Relaxed point defects in Pr3CBr5 (C2/m)

Each is one defect in a periodic cell, named by the atoms that it adds and removes. Nearby atoms may have rearranged, and its site needn't be the most stable one. Unless it was free, the lattice is the bulk crystal's, which may come from another functional.

One Pr vacancy (Br40C8Pr23, net moment 1 μB), relaxed in r2SCAN+rVV10:
71
Lattice="-7.0313 -6.5669 7.4746 7.0313 -6.5669 -7.4746 8.0016 -13.1338 14.9497" pbc="T T T"
Br 4.665 -9.331 -2.738
Pr 2.223 -11.211 -1.893
Pr 4.027 -6.424 -1.637
Pr 7.039 -8.635 -1.165
Br 1.829 -8.298 -0.729
Br 7.219 -11.492 -0.609
Br 1.746 -4.709 -0.629
C 5.475 -7.365 0.173
Br 3.853 -11.312 0.628
C 4.709 -6.469 0.883
C 9.837 -13.159 1.157
Pr 1.22 -13.132 1.348
Pr 3.442 -8.595 1.777
Pr 8.782 -11.266 1.945
Pr 3.364 -4.623 1.859
Br 0.795 -10.296 2.275
Br 0.684 -2.748 2.636
Br 6.279 -9.271 2.717
Br 1.545 -6.625 2.99
Br 6.852 -13.141 3.217
Br -2.888 -6.526 4.291
Br -0.014 -12.855 4.682
Br 3.431 -9.316 4.753
Br 3.307 -17.037 4.937
Br -2.243 -10.253 4.896
Br 8.865 -15.891 4.953
Pr -4.756 -8.488 5.573
Pr 6.211 -17.774 5.731
Pr 8.239 -13.147 6.175
Pr 2.728 -6.665 6.157
C -5.839 -6.565 6.374
Br 5.722 -14.986 6.845
Br 5.726 -11.316 6.832
Br 0.387 -8.508 6.779
Br 11.311 -17.821 6.852
Br 2.2 -14.928 8.221
Br 2.183 -11.335 8.227
Br -3.268 -8.417 8.194
Br 7.717 -17.873 8.266
C 13.858 -19.678 8.547
C 8.297 -13.141 8.62
Pr 5.222 -19.734 8.87
Pr 0.086 -12.965 9.299
Pr 1.692 -8.534 9.346
Pr 12.898 -17.713 9.39
Pr 7.233 -15.061 9.406
Pr 7.211 -11.222 9.397
Br 10.127 -15.861 10.039
Br 4.6 -16.959 10.079
Br 4.592 -9.34 10.092
Br -0.906 -10.301 10.25
Br 10.825 -19.659 10.483
Br 5.312 -13.146 10.688
Br 6.645 -19.706 11.803
Br 1.231 -13.141 12.07
Br 7.373 -23.488 12.405
Br 1.854 -16.973 12.431
Br 7.388 -15.884 12.403
Pr 4.724 -21.628 13.087
Pr 4.741 -17.783 13.086
Pr -0.801 -15.116 13.159
Pr 6.754 -13.111 13.606
C 3.648 -19.699 13.851
C -1.859 -13.172 13.902
Br 4.262 -14.967 14.232
Br 6.221 -21.491 15.646
Br 6.221 -17.853 15.652
Br 0.692 -15.001 15.716
Pr 3.711 -19.693 16.3
Pr 5.785 -15.044 16.77
Br 3.061 -16.964 17.507
